Relaxed point defects in CsTiAlO4 (Pna21)

Each is one defect in a periodic cell, named by the atoms that it adds and removes. Nearby atoms may have rearranged, and its site needn't be the most stable one. Unless it was free, the lattice is the bulk crystal's, which may come from another functional.

O in place of one Al atom (Al7Cs8O33Ti8, charge -3), loosely relaxed in r2SCAN:
56
Lattice="9.0705 0 5.712 -9.0705 0 5.712 0 -9.9063 5.712" pbc="T T T"
O 2.376 -0.636 2.634
O -2.398 -0.392 2.615
Cs -0.06 -7.227 4.296
Al -2.756 -4.104 4.269
O 0.039 -0.894 4.259
Al 1.808 -0.905 4.261
Ti -1.758 -0.816 4.27
O -2.351 -2.458 4.766
O 2.33 -2.489 4.752
O 1.868 -5.34 5.04
O -2.168 -5.228 5.505
Cs 0.075 -3.217 6.603
O -4.559 -5.913 7.049
Cs 4.476 -2.41 7.036
Ti 1.765 -9.258 7.142
Al -1.783 -9.185 7.112
Ti -2.788 -5.855 7.105
Cs -4.442 -2.217 7.118
O -0.058 -9.239 7.164
O 4.898 -5.537 7.204
O -2.196 -7.526 7.457
O 2.396 -7.75 7.66
O -6.768 -4.475 8.066
O 2.301 -4.454 8.232
O -2.364 -0.245 8.305
O -2.195 -4.709 8.387
O 2.374 -0.443 8.362
O 7.192 -4.5 8.519
O 1.062 -4.106 9.009
Cs 4.452 -7.537 9.626
Cs 0.117 -6.875 9.592
Ti -6.309 -4.183 9.845
O 4.58 -4.165 9.919
Ti -1.756 -0.858 9.912
O -4.488 -4.412 10.001
Al -2.76 -4.201 9.974
Ti 2.729 -4.078 10.023
O 0.04 -0.952 9.958
Al 1.805 -0.878 9.975
O -2.461 -2.488 10.223
O 2.476 -2.358 10.635
Cs -4.827 -7.418 10.683
O 2.382 -9.618 11.148
O -6.771 -9.544 11.101
O 6.723 -9.642 11.226
O -2.329 -9.51 11.226
O 2.259 -5.451 11.154
O -1.894 -5.082 11.212
Cs 0.08 -2.79 12.684
O 0.027 -9.247 12.804
Al -1.705 -9.06 12.805
Ti 1.8 -9.142 12.818
Al 2.77 -5.829 12.778
Ti -2.486 -5.65 12.887
O -2.066 -7.428 13.25
O 2.206 -7.418 13.274

O in place of one Al atom (Al7Cs8O33Ti8, charge +2, atomic moments summing to 0.7 μB), loosely relaxed in r2SCAN:
56
Lattice="9.0705 0 5.712 -9.0705 0 5.712 0 -9.9063 5.712" pbc="T T T"
O -2.181 -0.191 2.62
O 2.257 -0.51 2.734
Al -2.716 -4.2 4.321
Ti 2.779 -4.118 4.285
Ti -1.775 -0.847 4.258
O 0.002 -1.032 4.408
Al 1.735 -0.89 4.378
O -2.513 -2.491 4.471
O 2.421 -2.44 4.831
O 1.818 -5.372 5.352
O -6.714 -0.05 5.565
O -2.009 -5.07 5.653
Cs -0.007 -2.971 7.002
Cs -4.463 -2.003 6.991
Ti 1.853 -9.243 7.146
Al -1.627 -8.974 7.111
O -4.554 -5.468 7.094
Cs 4.554 -1.722 7.062
O 0.128 -8.75 7.171
Ti 6.137 -5.763 7.2
Ti -2.774 -5.684 7.194
O 3.003 -5.647 7.278
O 4.208 -5.053 7.27
O -2.38 -7.431 7.437
O 3.067 -7.907 7.733
O 2.187 -5.126 8.235
O -6.926 -4.502 8.354
O -2.33 -0.282 8.372
O 2.275 -0.027 8.423
O 6.953 -4.846 8.501
O -2.101 -4.7 8.579
Cs -4.647 -7.942 9.821
O 2.583 -2.471 9.774
Cs 8.904 -7.079 9.877
Cs -0.093 -7.014 9.937
Ti 2.915 -4.207 9.889
O 0.07 -1.169 9.912
Al 1.787 -0.897 9.85
O 4.63 -4.551 9.966
Ti -1.71 -0.9 9.969
O -4.546 -4.438 10.115
Al -2.813 -4.157 10.075
Cs 4.629 -7.917 10.251
O -2.484 -2.485 10.419
O 2.259 -9.56 11.214
O -2.43 -9.646 11.266
O 6.965 -9.579 11.25
O 2.099 -4.969 11.286
O -2.211 -5.198 11.389
Al -1.885 -9.062 12.82
Ti 1.635 -8.886 12.795
O -0.161 -8.782 12.815
Al 2.778 -5.579 12.814
Cs -0.098 -2.926 12.756
O 2.296 -7.225 13.069
O -2.657 -7.488 13.151

O in place of one Al atom (Al7Cs8O33Ti8, charge -2, atomic moments summing to 0.8 μB), loosely relaxed in r2SCAN:
56
Lattice="9.0705 0 5.712 -9.0705 0 5.712 0 -9.9063 5.712" pbc="T T T"
O -2.406 -0.348 2.602
O 2.373 -0.643 2.694
Ti 2.74 -4.122 4.167
Cs -0.086 -7.152 4.31
Al -2.697 -4.084 4.308
Al 1.775 -0.879 4.311
Ti -1.787 -0.771 4.263
O 0.007 -0.814 4.284
O -2.359 -2.42 4.769
O 2.258 -2.457 4.855
O 1.873 -5.309 5.049
O -2.109 -5.157 5.572
Cs -0.043 -2.977 6.741
Cs 4.55 -2.221 6.96
O -0.045 -9.32 7.09
Al -1.766 -9.17 7.083
O -4.527 -5.883 7.058
Ti -2.748 -5.83 7.142
Cs -4.501 -2.165 7.075
Ti 1.776 -9.31 7.16
O 4.859 -5.445 7.269
O -2.122 -7.5 7.443
O 2.369 -7.773 7.654
O 2.536 -4.706 8.014
O -6.743 -4.411 8.072
O 2.365 -0.378 8.345
O -2.388 -0.263 8.287
O -2.162 -4.704 8.444
O 1.315 -4.7 8.619
O 7.211 -4.508 8.554
Cs 4.49 -7.729 9.653
Cs -0.036 -7.156 9.827
Ti 2.829 -4.213 9.939
O 0.032 -0.878 9.913
Al 1.789 -0.88 9.925
Ti -1.766 -0.83 9.907
O -4.503 -4.32 10.031
Al -2.77 -4.181 10.011
O 4.621 -4.171 9.99
O -2.399 -2.478 10.25
O 2.289 -2.538 10.282
Cs -4.879 -7.39 10.718
O -6.639 -9.773 11.184
O 2.353 -9.552 11.157
O 6.678 -9.621 11.213
O -2.354 -9.466 11.217
O 2.276 -5.428 11.153
O -1.924 -5.08 11.255
Cs 0.063 -2.791 12.68
O -0.007 -9.162 12.794
Ti 1.772 -9.068 12.822
Al -1.749 -9.037 12.812
Al 2.803 -5.778 12.807
Ti -2.531 -5.629 12.929
O -2.168 -7.423 13.272
O 2.197 -7.353 13.282

Cs in place of one O atom (Al8Cs9O31Ti8, charge +1), relaxed in r2SCAN:
56
Lattice="9.0705 0 5.712 -9.0705 0 5.712 0 -9.9063 5.712" pbc="T T T"
O -2.192 -0.444 2.676
O 2.467 -0.192 2.759
Cs -0.061 -6.971 4.169
Ti 2.76 -4.19 4.25
Al -2.782 -4.087 4.324
Cs -4.573 -0.957 4.262
Ti -1.522 -0.854 4.327
Al 1.965 -0.793 4.327
O 0.235 -0.784 4.35
O 2.508 -2.433 4.542
O -2.097 -2.532 4.795
O -2.286 -5.333 5.458
O 2.08 -5.205 5.596
Cs 4.636 -2.214 6.708
O 4.531 -5.642 7.042
Ti 1.727 -9.119 7.091
O -0.062 -9.042 7.133
Ti -2.862 -5.854 7.105
Al 2.787 -5.788 7.091
O -4.644 -5.706 7.124
Cs 0.056 -2.996 7.074
Al -1.809 -9.146 7.159
O 2.392 -7.461 7.315
O -2.41 -7.552 7.565
Cs -4.537 -2.271 7.573
O 2.144 -4.852 8.414
O -7.03 -4.704 8.38
O -2.15 -4.738 8.373
O 6.872 -4.526 8.442
O -2.593 -0.014 8.36
Al 1.474 -0.688 9.727
Cs 4.464 -7.803 9.849
Cs -0.037 -6.95 9.831
O -4.526 -4.412 9.909
Al -2.786 -4.165 9.896
Ti 2.711 -4.076 9.941
O 2.003 -2.401 9.949
Ti -2.002 -0.731 9.932
Cs -4.568 -7.385 10.018
O 4.524 -3.889 10.006
O -0.24 -0.76 9.976
O -2.6 -2.44 10.057
O -6.892 -9.758 11.154
O -2.259 -9.538 11.205
O -2.071 -5.015 11.242
O 2.09 -5.12 11.306
O 2.548 -9.811 11.447
O 6.504 -9.676 11.373
Cs 0.006 -2.836 12.64
Al -1.79 -9.002 12.808
Al 2.68 -5.75 12.832
Ti -2.742 -5.639 12.825
O -0.052 -9.212 12.886
Ti 1.713 -9.096 12.906
O -2.159 -7.321 13.098
O 2.222 -7.398 13.229

Cs in place of one O atom (Al8Cs9O31Ti8, charge -1), loosely relaxed in r2SCAN:
56
Lattice="9.0705 0 5.712 -9.0705 0 5.712 0 -9.9063 5.712" pbc="T T T"
O -2.36 -0.394 2.714
O 2.554 -0.331 2.859
Al -2.676 -4.236 4.249
Ti 2.773 -4.266 4.288
Ti -1.694 -0.948 4.314
Al 1.836 -0.934 4.316
O 0.087 -0.761 4.32
O 2.199 -2.593 4.724
O -2.066 -2.671 4.754
O -2.272 -5.487 5.429
O 2.354 -5.433 5.608
O -4.757 -5.637 6.993
O 4.792 -5.314 6.951
Cs 4.533 -2.1 7.029
Ti -3.009 -5.833 7.072
Cs -4.493 -2.098 7.08
Ti 1.601 -9.461 7.165
Cs 0.09 -5.979 7.214
Cs 0.098 -2.463 7.175
Al -1.828 -9.093 7.258
Al 3.111 -5.784 7.286
O -0.119 -8.779 7.371
O -2.602 -7.534 7.592
O -2.296 -4.596 8.24
O 2.353 -4.316 8.195
O -7.061 -4.814 8.409
O 7.152 -4.709 8.448
O 2.402 -0.271 8.535
O -2.453 -0.15 8.464
Cs 4.511 -8.044 9.933
O -4.505 -4.237 9.869
Al -2.765 -4.148 9.877
Ti 2.857 -4.054 9.917
O 4.661 -4.088 9.909
O 0.041 -0.803 9.943
Ti -1.749 -0.802 10.027
Cs -4.556 -7.813 10.098
Al 1.797 -0.756 10.142
O -2.316 -2.504 10.261
Cs 0.07 -7.402 10.411
O 2.387 -2.374 10.446
O -1.939 -5.18 11.041
O -6.69 -9.401 11.199
O 2.017 -5.163 11.185
O -2.39 -9.768 11.324
O 2.436 -9.84 11.356
O 6.746 -9.642 11.381
Cs 0.062 -3.049 12.571
Ti -2.554 -5.662 12.721
Al 2.584 -5.736 12.741
Al -1.808 -9.131 12.845
O -0.049 -9.259 12.875
Ti 1.764 -9.172 12.895
O -2.2 -7.44 12.989
O 2.14 -7.404 13.031
Cs 0.01 -7.101 15.292

Cs in place of one O atom (Al8Cs9O31Ti8, charge +2, atomic moments summing to 0.5 μB), loosely relaxed in r2SCAN:
56
Lattice="9.0705 0 5.712 -9.0705 0 5.712 0 -9.9063 5.712" pbc="T T T"
O -2.149 -0.509 2.614
O 2.441 -0.21 2.709
Cs -4.601 -0.943 4.082
Cs -0.078 -6.921 4.175
Ti 2.794 -4.2 4.26
Ti -1.532 -0.865 4.299
O 0.23 -0.9 4.334
Al 1.956 -0.824 4.276
Al -2.807 -4.084 4.375
O 2.566 -2.431 4.511
O -2.178 -2.497 4.807
O -2.285 -5.302 5.52
O 2.11 -5.179 5.631
Cs 4.731 -2.278 6.603
O -0.038 -9.13 7.023
Cs -0.002 -3.04 7.04
Al -1.789 -9.196 7.105
Ti 1.741 -9.057 7.106
Ti -2.844 -5.906 7.141
Al 2.783 -5.742 7.146
O 4.532 -5.665 7.096
O -4.632 -5.807 7.18
O 2.311 -7.393 7.442
O -2.352 -7.604 7.545
Cs -4.533 -2.285 7.472
O -7.012 -4.765 8.412
O -2.109 -4.824 8.422
O 2.152 -4.756 8.445
O 6.87 -4.56 8.516
Ti -2.033 -0.677 9.826
O -0.247 -0.588 9.79
Cs 4.46 -7.751 9.877
Cs -0.088 -6.899 9.855
O -4.492 -4.405 9.916
Al -2.757 -4.137 9.884
O -2.566 -2.4 9.904
Ti 2.702 -4.092 10.02
Cs -4.47 -7.339 10.126
O 4.499 -3.888 10.06
Al 1.392 -0.783 10.095
O 1.965 -2.404 10.186
O -6.804 -9.604 11.115
O -2.284 -9.507 11.12
O 6.499 -9.698 11.317
O 2.118 -5.203 11.325
O -2.078 -4.863 11.317
O 2.511 -9.774 11.373
Al -1.812 -8.982 12.728
O -0.075 -9.286 12.801
Ti 1.674 -9.113 12.827
Ti -2.737 -5.611 12.849
Al 2.698 -5.804 12.866
Cs -0.014 -2.906 12.869
O -2.083 -7.285 12.992
O 2.171 -7.45 13.213
O -2.66 -9.852 13.999

Al in place of one O atom (Al9Cs8O31Ti8, charge +1), relaxed in r2SCAN:
56
Lattice="9.0705 0 5.712 -9.0705 0 5.712 0 -9.9063 5.712" pbc="T T T"
O -2.237 -0.364 2.588
O 2.353 -0.303 2.719
Cs -0.085 -6.897 4.14
Ti 2.738 -4.203 4.344
Ti -1.788 -0.778 4.309
Al 1.749 -0.833 4.302
O 0.016 -0.716 4.306
Al -2.729 -4.068 4.358
O 2.299 -2.468 4.59
Al -5.174 -1.092 4.635
O -2.128 -2.502 4.816
O -6.618 -0.063 5.345
O -2.16 -5.228 5.552
O 2.028 -5.222 5.68
O 0.048 -9.114 6.947
Cs 4.617 -2.022 6.88
Ti 1.821 -9.217 7.007
Cs -0.002 -3.037 6.952
Al -1.715 -9.116 7.093
Ti -2.794 -5.809 7.15
Al 2.786 -5.85 7.125
O -4.587 -5.701 7.125
O 4.509 -5.593 7.118
O 2.498 -7.573 7.238
O -2.234 -7.498 7.512
Cs -4.421 -2.33 7.644
O -2.469 -0.178 8.343
O 2.13 -5.001 8.518
O -7.004 -4.76 8.47
O -2.163 -4.716 8.473
O 6.93 -4.562 8.495
Al 1.524 -0.641 9.537
O 2.514 -2.2 9.714
Cs 4.492 -7.887 9.888
Cs -4.436 -7.585 9.945
Cs -0.032 -6.98 9.908
Ti 2.806 -4.084 9.915
Ti -1.877 -0.826 9.936
O -4.547 -4.396 10.017
Al -2.803 -4.186 10.018
O 4.575 -4.077 10.027
O -0.093 -1.044 9.963
O -2.59 -2.462 10.222
O -2.319 -9.384 11.204
O 6.67 -9.606 11.261
O -2.071 -5.104 11.311
O 2.406 -9.792 11.353
O 2.127 -4.869 11.397
Al -1.84 -8.991 12.83
Ti 1.668 -9.022 12.827
Al 2.736 -5.675 12.846
Cs -0.023 -2.833 12.84
O -0.09 -9.064 12.874
Ti -2.773 -5.665 12.905
O 2.239 -7.339 13.058
O -2.297 -7.366 13.281

Al in place of one O atom (Al9Cs8O31Ti8, charge +3), loosely relaxed in r2SCAN:
56
Lattice="9.0705 0 5.712 -9.0705 0 5.712 0 -9.9063 5.712" pbc="T T T"
O -2.468 -0.285 2.552
O 2.463 -0.374 2.708
Ti -1.875 -0.873 4.091
Al 1.847 -0.932 4.194
Al -2.859 -4.135 4.309
O 0.019 -0.878 4.294
Cs -0.055 -6.921 4.424
Ti 2.82 -4.127 4.361
O -2.515 -2.408 4.599
O 2.349 -2.416 4.852
O 2.205 -5.291 5.61
O -2.172 -5.089 5.592
Al -1.759 -9.102 7.026
Ti 1.768 -9.152 7.129
Ti -2.835 -5.788 7.144
Cs 0.002 -3.134 7.122
Cs -4.597 -2.259 7.13
Cs 4.601 -2.271 7.101
O -0.027 -9.259 7.193
O -4.629 -5.808 7.161
Al 2.79 -5.826 7.174
O 4.544 -5.805 7.174
O -2.218 -7.47 7.393
O 2.277 -7.466 7.503
O -2.444 -0.354 8.257
O 2.11 -4.79 8.419
O -6.901 -4.583 8.437
O 2.519 -0.293 8.434
O -2.157 -4.755 8.482
O 6.876 -4.547 8.46
Cs -0.04 -6.641 9.545
O 0.057 -0.6 9.713
Cs 4.511 -7.782 9.907
Ti -1.719 -0.831 9.9
Cs -4.604 -7.658 10.001
O -4.469 -4.179 10.039
Al -2.724 -4.155 10.025
Ti 2.703 -4.173 10.027
O 4.484 -4.234 10.027
Al 1.775 -0.818 9.98
O -2.141 -2.53 10.315
O 2.142 -2.476 10.32
O -6.685 -9.65 11.213
O 6.727 -9.61 11.176
O 1.87 -9.506 11.184
O -1.787 -9.43 11.216
Al 0.026 -9.606 11.348
O -2.113 -5.203 11.302
O 2.05 -5.25 11.357
Cs 0.012 -3.009 12.626
Ti -2.741 -5.734 12.913
Al 2.703 -5.701 12.912
Al -1.829 -9.021 12.981
Ti 1.865 -9.019 13.022
O -2.119 -7.409 13.383
O 2.147 -7.333 13.399

Al in place of one O atom (Al9Cs8O31Ti8, charge -1), loosely relaxed in r2SCAN:
56
Lattice="9.0705 0 5.712 -9.0705 0 5.712 0 -9.9063 5.712" pbc="T T T"
O 2.307 -0.297 2.705
O -2.18 -0.105 2.933
Al -2.699 -4.167 4.273
Ti 2.714 -4.154 4.267
Al 1.822 -0.773 4.326
O -2.013 -2.578 4.542
O 1.964 -2.52 4.451
O 0.132 -0.241 4.504
Ti -1.811 -0.776 4.63
O 2.962 0.001 5.445
O -2.118 -5.252 5.527
O 2.101 -5.244 5.607
O -3.22 -0.077 5.655
Cs 0.042 -3.392 6.973
Ti -2.815 -5.727 7.144
Al 2.803 -5.702 7.15
O -4.566 -5.436 7.091
O 4.477 -5.244 7.071
Cs -4.668 -2.124 7.135
Ti 1.787 -9.004 7.158
O 0.007 -8.759 7.185
Cs 4.869 -2.053 7.18
Al -1.723 -9.02 7.283
O -2.467 -7.453 7.522
O 2.593 -7.398 7.475
O -7.002 -4.863 8.426
O 2.128 -4.773 8.478
O 6.97 -4.832 8.468
O -2.154 -4.649 8.456
O 2.747 -0.382 8.584
O -2.663 -0.068 8.575
Cs -0.011 -6.826 9.77
O 0.038 -0.606 9.79
O -4.554 -4.03 9.935
Cs -4.617 -7.858 9.951
Cs 4.645 -7.799 9.953
Al -2.794 -4.077 9.981
Ti 2.799 -4.13 10.042
O 4.611 -4.059 9.982
Al 1.778 -0.828 9.966
Ti -1.749 -0.746 10
O -2.204 -2.472 10.332
O 2.107 -2.496 10.42
O -2.178 -5.162 11.219
O -6.793 -9.653 11.261
O 2.163 -5.267 11.318
O 6.803 -9.705 11.47
Al 0.014 -9.731 12.089
Al -2.347 -9.203 12.71
Ti 2.386 -9.306 12.787
Ti -2.885 -5.745 12.793
Al 2.806 -5.819 12.855
Cs 0.024 -2.925 12.865
O -2.879 -7.538 12.967
O 2.639 -7.506 13.176
Cs 0.048 -7.114 15.442

Al in place of one O atom (Al9Cs8O31Ti8, charge -3), loosely relaxed in r2SCAN:
56
Lattice="9.0705 0 5.712 -9.0705 0 5.712 0 -9.9063 5.712" pbc="T T T"
O 2.314 -0.108 2.845
O -0.031 -1.194 3.857
O 2.116 -2.626 4.19
Al -2.707 -4.113 4.279
Al 1.653 -0.841 4.378
Ti -1.713 -0.72 4.51
O -2.289 -2.51 4.741
O -2.063 -5.219 5.494
O 3.053 -0.444 5.523
O 2.019 -5.205 5.606
O -3.097 -0.016 5.76
Cs 0.045 -3.009 6.872
O -4.562 -5.286 7.001
O 4.479 -5.277 7.03
Ti -2.822 -5.609 7.102
Al 2.782 -5.628 7.122
Cs -4.626 -2.014 7.144
Ti 1.736 -8.954 7.23
O -0.053 -8.734 7.237
Al -1.793 -8.942 7.318
Cs 4.856 -2.068 7.292
O -2.454 -7.323 7.501
O 2.498 -7.307 7.483
O -7.008 -5.196 8.386
O 6.967 -4.716 8.44
O 2.131 -4.608 8.404
O -2.15 -4.507 8.417
O 2.576 -0.404 8.564
O -2.559 -0.13 8.605
O -2.405 -9.861 8.653
Cs -0.027 -6.493 9.48
Cs -4.561 -7.977 9.931
Cs 4.456 -7.998 9.947
Ti -6.37 -4.297 9.868
O -4.57 -4.287 9.875
O 4.607 -4.191 9.908
Al -2.841 -4.116 9.991
Ti 2.825 -4.133 10.031
O -0.001 -0.854 9.966
Al 1.758 -0.85 10.028
Ti -1.799 -0.807 10.1
O -2.403 -2.491 10.455
O 2.245 -2.479 10.519
O 2.191 -5.344 11.234
O -2.196 -5.229 11.189
O -6.851 -9.648 11.324
O 6.778 -9.642 11.495
Al 0.049 -9.073 11.825
Ti 2.365 -9.389 12.646
Al 2.881 -5.967 12.736
Al -2.206 -9.15 12.775
Ti -2.866 -5.743 12.818
O 3.118 -7.674 12.866
Cs 0.128 -2.959 12.93
O -2.849 -7.509 13.166
Cs -0.052 -7.174 15.496

Al in place of one O atom (Al9Cs8O31Ti8, charge +2, atomic moments summing to 0.8 μB), loosely relaxed in r2SCAN:
56
Lattice="9.0705 0 5.712 -9.0705 0 5.712 0 -9.9063 5.712" pbc="T T T"
O -2.471 -0.276 2.552
O 2.447 -0.405 2.687
Ti -1.884 -0.869 4.104
Al 1.832 -0.922 4.195
Al -2.844 -4.137 4.299
O -0.007 -0.935 4.263
Cs -0.056 -6.931 4.403
Ti 2.812 -4.109 4.351
O -2.555 -2.408 4.606
O 2.339 -2.41 4.864
O 2.191 -5.289 5.594
O -2.143 -5.07 5.593
Al -1.772 -9.089 7.033
Ti 1.76 -9.165 7.127
Ti -2.832 -5.761 7.137
O -4.619 -5.74 7.149
Cs 0.015 -3.1 7.121
Cs -4.581 -2.216 7.119
Cs 4.548 -2.22 7.102
O -0.037 -9.245 7.182
Al 2.794 -5.835 7.15
O 4.544 -5.81 7.16
O -2.235 -7.454 7.402
O 2.279 -7.475 7.483
O -2.363 -0.333 8.264
O 2.111 -4.81 8.407
O -6.882 -4.483 8.403
O -2.155 -4.735 8.485
O 6.898 -4.555 8.455
O 2.539 -0.332 8.457
Cs -0.047 -6.67 9.553
O 0.069 -0.714 9.842
Cs 4.456 -7.842 9.93
Ti -1.714 -0.832 9.92
Cs -4.601 -7.716 9.969
O 4.507 -4.311 10.008
O -4.48 -4.172 10.044
Al -2.74 -4.152 10.031
Ti 2.73 -4.207 10.02
Al 1.814 -0.85 9.972
O -2.194 -2.522 10.326
O 2.204 -2.509 10.33
O 1.793 -9.493 11.109
O -6.659 -9.701 11.242
O 6.716 -9.591 11.181
O -1.832 -9.435 11.182
Al 0.029 -9.615 11.3
O -2.11 -5.203 11.294
O 2.054 -5.261 11.352
Cs 0.015 -2.989 12.598
Ti -2.74 -5.743 12.907
Al 2.703 -5.678 12.929
Al -1.683 -9.012 12.981
Ti 1.793 -8.959 13.12
O -2.128 -7.412 13.37
O 2.152 -7.24 13.498

Al in place of one O atom (Al9Cs8O31Ti8, charge -2, atomic moments summing to 0.7 μB), loosely relaxed in r2SCAN:
56
Lattice="9.0705 0 5.712 -9.0705 0 5.712 0 -9.9063 5.712" pbc="T T T"
O 2.309 -0.102 2.795
O -2.355 -0.019 2.913
O 2.047 -2.697 3.78
Al -2.653 -4.108 4.284
Al 1.836 -0.994 4.25
O -2.118 -2.497 4.611
O 0.114 -0.846 4.577
Ti -1.865 -0.64 4.585
O -2.046 -5.183 5.54
O 2.928 -0.613 5.566
O 2.02 -5.039 5.65
O -3.25 -0.061 5.749
O -4.562 -5.266 7.034
Cs 0.067 -2.873 6.973
Ti -2.821 -5.589 7.134
Al 2.789 -5.58 7.13
O 4.518 -5.433 7.065
Ti 1.701 -8.916 7.197
O -0.083 -8.752 7.233
Cs -4.667 -2.081 7.203
Al -1.824 -8.925 7.306
Cs 4.819 -2.095 7.312
O 2.403 -7.252 7.44
O -2.471 -7.311 7.547
O -6.978 -5.423 8.448
O -2.175 -4.471 8.447
O 2.211 -4.543 8.43
O 6.992 -4.786 8.465
O 2.509 -0.431 8.563
O -2.548 -0.187 8.566
Cs -0.006 -6.373 9.416
Cs 8.963 -7.188 9.82
Ti -6.385 -4.347 9.808
Cs 4.449 -8.027 9.87
Cs -4.62 -7.919 9.898
O -4.594 -4.288 9.919
Al -2.86 -4.099 10.025
O 4.658 -4.1 9.961
O -0.035 -0.88 9.995
Ti 2.869 -4.078 10.072
Ti -1.832 -0.804 10.113
Al 1.724 -0.841 10.05
O -2.452 -2.472 10.502
O 2.245 -2.447 10.575
O -2.164 -5.188 11.22
O -6.894 -9.571 11.285
O 2.186 -5.277 11.268
O 6.734 -9.595 11.474
Al 0.053 -9.179 11.525
Ti 2.321 -9.355 12.686
Al -2.187 -9.27 12.717
O 3.184 -7.701 12.686
Al 2.911 -5.998 12.705
Ti -2.805 -5.798 12.822
Cs 0.063 -3.057 12.831
O -2.595 -7.572 13.118

Al in place of one Cs atom (Al9Cs7O32Ti8, charge +2), loosely relaxed in r2SCAN:
56
Lattice="9.0705 0 5.712 -9.0705 0 5.712 0 -9.9063 5.712" pbc="T T T"
O -2.363 -0.284 2.498
O 2.493 -0.328 2.725
O 0.071 -0.847 4.03
Ti -1.748 -0.801 4.131
Cs -0.19 -6.933 4.172
Al 1.734 -1.047 4.271
Al -2.773 -4.133 4.373
O -2.362 -2.434 4.546
Ti 2.732 -4.302 4.553
O 2.259 -2.529 4.926
O -2.123 -5.009 5.738
O 2.21 -5.549 5.83
Ti 1.689 -9.177 6.977
O -0.024 -9.063 7.012
Al -1.841 -9.012 7.03
Cs -4.322 -2.185 7.003
Ti -2.826 -5.728 7.248
Cs -0.034 -3.03 7.192
Cs 4.657 -2.21 7.209
O 4.605 -5.99 7.303
O -4.621 -5.69 7.295
Al 2.89 -5.933 7.397
O -2.212 -7.408 7.567
O 2.556 -7.691 8.036
O -2.402 -0.14 8.211
O 2.438 -0.235 8.289
O 2.122 -4.946 8.595
O 6.987 -4.772 8.614
O -2.2 -4.684 8.606
O -7.003 -4.818 8.668
Al 2.997 -8.78 9.295
Cs -4.499 -7.806 9.826
Al 1.72 -0.802 9.801
O -0.012 -0.709 9.82
Ti -1.82 -0.674 9.859
Cs -0.244 -6.753 10.059
O 4.549 -4.18 10.077
Ti 2.769 -4.136 10.103
Al -2.84 -4.028 10.093
O -4.575 -4.268 10.173
O 2.244 -2.398 10.204
O -2.473 -2.325 10.23
O 2.51 -9.416 10.817
O -6.758 -9.608 11.113
O -2.309 -9.525 11.101
O 6.697 -9.405 11.134
O -2.142 -4.895 11.444
O 2.058 -5.01 11.532
O 0.095 -9.356 12.559
Al -1.659 -9.078 12.667
Ti 1.82 -9.054 12.701
Cs -0.074 -3.003 12.688
Ti -2.678 -5.781 12.942
O -1.832 -7.373 12.953
Al 2.71 -5.701 12.994
O 2.16 -7.376 13.126

Al in place of one Cs atom (Al9Cs7O32Ti8, charge +1, atomic moments summing to 0.4 μB), loosely relaxed in r2SCAN:
56
Lattice="9.0705 0 5.712 -9.0705 0 5.712 0 -9.9063 5.712" pbc="T T T"
O -2.39 -0.288 2.509
O 2.532 -0.354 2.726
O 0.048 -0.887 4.016
Ti -1.756 -0.81 4.134
Cs -0.194 -6.965 4.193
Al 1.737 -0.984 4.247
Al -2.781 -4.141 4.374
Ti 2.717 -4.268 4.536
O -2.372 -2.445 4.555
O 2.225 -2.508 4.886
O -2.125 -5.024 5.735
O 2.184 -5.494 5.817
Cs -4.358 -2.146 7.01
Ti 1.724 -9.198 7.067
O -0.015 -9.07 7.085
Al -1.806 -9.022 7.055
O 4.578 -5.928 7.245
Ti -2.833 -5.734 7.248
Cs -0.018 -3.009 7.204
Cs 4.628 -2.202 7.179
O -4.627 -5.67 7.305
Al 2.854 -5.963 7.376
O -2.238 -7.42 7.572
O 2.51 -7.687 7.956
O -2.359 -0.19 8.206
O 2.44 -0.221 8.29
O 2.116 -4.948 8.582
O 6.973 -4.775 8.61
O -2.198 -4.688 8.604
O -7.015 -4.816 8.656
Al 3.243 -8.737 9.333
Cs -4.539 -7.821 9.841
Al 1.748 -0.775 9.824
O 0.01 -0.727 9.823
Ti -1.796 -0.688 9.87
Cs -0.201 -6.806 10.047
O 4.544 -4.177 10.078
Ti 2.764 -4.14 10.087
Al -2.841 -4.036 10.094
O -4.579 -4.242 10.161
O 2.25 -2.402 10.159
O -2.451 -2.341 10.248
O 2.425 -9.426 10.83
O -2.319 -9.531 11.105
O -6.743 -9.628 11.157
O 6.759 -9.423 11.154
O -2.138 -4.909 11.439
O 2.046 -4.984 11.532
O 0.081 -9.34 12.569
Al -1.668 -9.087 12.672
Ti 1.816 -9.056 12.677
Cs -0.063 -2.983 12.702
Ti -2.704 -5.783 12.937
O -1.873 -7.384 12.953
Al 2.702 -5.698 12.983
O 2.157 -7.368 13.104

Al in place of one Ti atom (Al9Cs8O32Ti7, charge -1), relaxed in r2SCAN:
56
Lattice="9.0705 0 5.712 -9.0705 0 5.712 0 -9.9063 5.712" pbc="T T T"
O -2.382 -0.229 2.675
O 2.374 -0.241 2.707
Al 1.784 -0.789 4.23
Cs 0.021 -7.116 4.341
Al -2.769 -4.115 4.284
Ti 2.778 -4.146 4.274
Ti -1.759 -0.782 4.293
O 0.026 -0.768 4.305
O 2.247 -2.448 4.606
O -2.308 -2.471 4.662
O -2.123 -5.183 5.523
O 2.141 -5.243 5.585
Cs 0.053 -2.897 7.02
Cs 4.561 -2.021 7.013
Cs -4.612 -1.924 6.987
Al -1.689 -9.084 7.135
O 0.015 -9.124 7.112
Al 1.754 -9.101 7.136
Ti -2.778 -5.757 7.129
Al 2.749 -5.847 7.131
O -4.568 -5.711 7.122
O 4.509 -5.719 7.113
O 2.285 -7.463 7.46
O -2.237 -7.443 7.481
O -6.943 -4.713 8.378
O -2.121 -4.653 8.435
O 2.133 -4.746 8.379
O 6.916 -4.593 8.424
O -2.424 -0.234 8.39
O 2.399 -0.308 8.472
Cs 4.448 -7.949 9.757
Cs 0.037 -7.042 9.755
Cs -4.623 -7.872 9.952
O -4.5 -4.199 9.974
Ti 2.762 -4.164 9.986
O 4.555 -4.178 9.981
Al -2.753 -4.145 9.99
Ti -1.764 -0.809 9.997
O 0.02 -0.772 9.955
Al 1.776 -0.796 10.056
O 2.21 -2.478 10.349
O -2.295 -2.502 10.376
O -2.126 -5.215 11.235
O -6.686 -9.674 11.302
O 2.408 -9.698 11.268
O -2.405 -9.567 11.304
O 6.684 -9.61 11.305
O 2.132 -5.284 11.287
Al 2.757 -5.785 12.847
Cs 0.06 -2.801 12.783
O -0.031 -9.155 12.853
Al -1.774 -9.07 12.864
Ti 1.761 -9.12 12.87
Ti -2.772 -5.744 12.855
O 2.3 -7.426 13.233
O -2.241 -7.433 13.257
